Orthorhombic ScNbO4 from first principles

This crystal was modelled from AlNbO4 (Pnc2; itself a constructed crystal) by replacing Al by Sc.

Method
Our DFT code relaxed the cell in r2SCAN, with our DFT code's soft PAW datasets, plane waves to 500 eV, Gaussian smearing of 0.02 eV. That geometry also served for the hybrid HSE06 (VASP).

Computing times, on virtual CPUs of a shared AMD EPYC server
Method | k-points | One run
r2SCAN (our DFT code) | 5×5×5 | 49 s on 1 CPU
r2SCAN+D3(BJ)-ATM (our DFT code) | 5×5×5 | 32 s on 1 CPU
TASK (VASP) | 5×5×5 | not given
HSE06 (VASP) | 3×3×3 | not given
HISS (our DFT code) | 4×4×4 | 92 s on 2 CPUs
HSE06+BSE (VASP) | 5×5×4 | not given
One run is the wall time to compute the 12-atom cell from scratch, at fixed geometry with those k-points, plus any analysis of its bands, orbitals and charges, which differs between methods. Semilocal runs correct the energies, forces and stresses of HISS (our DFT code) for a coarse k-mesh, and a single run's time leaves them out. The time of a method with +BSE in its name includes its semilocal bands and screening, but not the run whose gap it borrows.

For the thermal conductivity, force constants were fitted to randomly displaced supercells, with k-meshes of their own, for the phonons' Boltzmann equation with three-phonon, four-phonon and isotope scattering. The crystal is perfect, ordered and at its 0 K volume, and conduction and scattering by electrons are left out. With r2SCAN or PBEsol, half of about 90 measured crystals came within a fifth and nine in ten within a factor of 2, not counting the softest and most anharmonic, for which no value is given. Heat that tunnels between modes is added, by Wigner's formula. A learned potential lacks long-range dipole forces, and is typically 10 to 25% from DFT.

Properties
Method | Band gap (eV) | Formation energy (eV/atom) | Volume per atom (Å³) | Mean lattice thermal conductivity at 300 K (W/(m K))
r2SCAN | 3.82 | −3.354 | 11.68 | 7.72
HSE06 | 4.93 | n/a | n/a | n/a

In r2SCAN the gap is direct; the valence edge is mainly O p; the conduction edge is mainly Nb d. Excitons were added by the Bethe-Salpeter equation (HSE06+BSE, in VASP), on PBEsol bands moved rigidly to the gap of HSE06. In tests, such excitons' binding energies lay up to 35% above those of published calculations. The ions are held still. In a polar crystal their screening weakens the real binding, at times severalfold if it is well under 1 eV. The equation's k-mesh and limited bands can put its refractive index 5% off, or 10% near the absorption edge. HSE06's gap is often 1 to 3 eV too narrow in a wide-gap crystal, and about 1 eV in a thin film, which puts the excitons too low by as much, and an index up to 15% too high. In HSE06+BSE, the lowest direct exciton's binding energy is 0.54 eV, the lowest bright exciton's energy is 4.38 eV and the mean refractive index at 589 nm is 2.36. The binding energy counts from the smallest direct gap, and that exciton is bright.

Stability
At 0 K, r2SCAN finds no imaginary vibration at the zone centre.

Structure
The crystal is orthorhombic (Pnc2). Its primitive cell in fractional coordinates:
a, b, c = 5.104, 4.813, 5.705 Å; α, β, γ = 90°, 90°, 90°
O 0.189 0.2115 0.2768
O 0.811 0.7885 0.2768
O 0.811 0.7115 0.7768
O 0.189 0.2885 0.7768
O 0.337 0.7397 0.5574
O 0.663 0.2603 0.5574
O 0.663 0.2397 0.0574
O 0.337 0.7603 0.0574
Sc 0 0 0.9915
Sc 0 0.5 0.4915
Nb 0.5 0 0.3583
Nb 0.5 0.5 0.8583